Relaxed crystal structures

Ru2Ge3 (Pbcn), relaxed in HSE06:
{"group": "Pbcn", "cell": {"a": 11.397, "b": 9.204, "c": 5.697}, "sites": [["Ru", "4c", 0, 0.0449, 0.25], ["Ru", "4c", 0, 0.5735, 0.25], ["Ru", "8d", 0.2465, 0.1877, 0.242], ["Ge", "8d", 0.0736, 0.2174, 0.9609], ["Ge", "8d", 0.1347, 0.3985, 0.4021], ["Ge", "8d", 0.174, 0.067, 0.588]]}

ScTe5 (Cmcm), relaxed in HSE06:
{"group": "Cmcm", "cell": {"a": 3.839, "b": 16.121, "c": 13.803}, "sites": [["Sc", "4c", 0, 0.1859, 0.25], ["Te", "4c", 0, 0.8263, 0.25], ["Te", "8f", 0, 0.2851, 0.0672], ["Te", "8f", 0, 0.4299, 0.6524]]}

ScTe5 (P-1), relaxed in HSE06:
{"group": "P-1", "cell": {"a": 7.203, "b": 8.864, "c": 7.913, "alpha": 97.5, "beta": 63.81, "gamma": 112.76}, "sites": [["Sc", "2i", 0.7349, 0.9051, 0.9815], ["Te", "2i", 0.9062, 0.8156, 0.1941], ["Te", "2i", 0.4428, 0.0592, 0.2802], ["Te", "2i", 0.4478, 0.5435, 0.1974], ["Te", "2i", 0.0401, 0.2735, 0.349], ["Te", "2i", 0.742, 0.3671, 0.2939]]}

Ge2Te3 (P-31m), relaxed in HSE06:
{"group": "P-31m", "cell": {"a": 6.913, "c": 7.47}, "sites": [["Ge", "2c", "1/3", "2/3", 0], ["Ge", "2e", 0, 0, 0.1619], ["Te", "6k", 0.3591, 0, 0.2534]]}

Ge2Te3 (C2/c), relaxed in HSE06:
{"group": "C2/c", "cell": {"a": 7.974, "b": 12.183, "c": 15.659, "beta": 102.06}, "sites": [["Ge", "8f", 0.0193, 0.399, 0.3288], ["Ge", "8f", 0.8655, 0.7225, 0.2766], ["Te", "8f", 0.3842, 0.0649, 0.3917], ["Te", "8f", 0.3483, 0.3857, 0.3809], ["Te", "8f", 0.3775, 0.7179, 0.3625]]}

Ge2Te3 (C2/c), relaxed in HSEsol:
{"group": "C2/c", "cell": {"a": 7.681, "b": 12.004, "c": 14.943, "beta": 102.91}, "sites": [["Ge", "8f", 0.0264, 0.4113, 0.3325], ["Ge", "8f", 0.863, 0.7293, 0.2779], ["Te", "8f", 0.3744, 0.072, 0.3982], ["Te", "8f", 0.3687, 0.403, 0.3804], ["Te", "8f", 0.3884, 0.7267, 0.3693]]}

In7Te10 (R32), relaxed in HSE06:
{"group": "R32", "cell": {"a": 15.339, "c": 19.163}, "sites": [["In", "6c", 0, 0, 0.0733], ["In", "18f", -0.0063, 0.5807, 0.2502], ["In", "18f", 0.0776, 0.8846, 0.2725], ["Te", "6c", 0, 0, 0.3353], ["Te", "9d", 0.4119, 0, 0], ["Te", "9e", 0.8272, 0, 0.5], ["Te", "18f", 0.0295, 0.5632, 0.3944], ["Te", "18f", 0.0521, 0.1903, 0.1321]]}

Ge5Te6 (R-3m), relaxed in HSE06:
{"group": "R-3m", "cell": {"a": 4.043, "c": 64.413}, "sites": [["Ge", "3a", 0, 0, 0], ["Ge", "6c", 0, 0, 0.2758], ["Ge", "6c", 0, 0, 0.4507], ["Te", "6c", 0, 0, 0.0818], ["Te", "6c", 0, 0, 0.1931], ["Te", "6c", 0, 0, 0.36]]}

Ge5Te6 (R-3), relaxed in HSE06:
{"group": "R-3", "cell": {"a": 7.205, "c": 23.078}, "sites": [["Ge", "3a", 0, 0, 0], ["Ge", "6c", 0, 0, 0.1601], ["Ge", "6c", 0, 0, 0.4467], ["Te", "18f", 0.008, 0.3514, 0.5833]]}
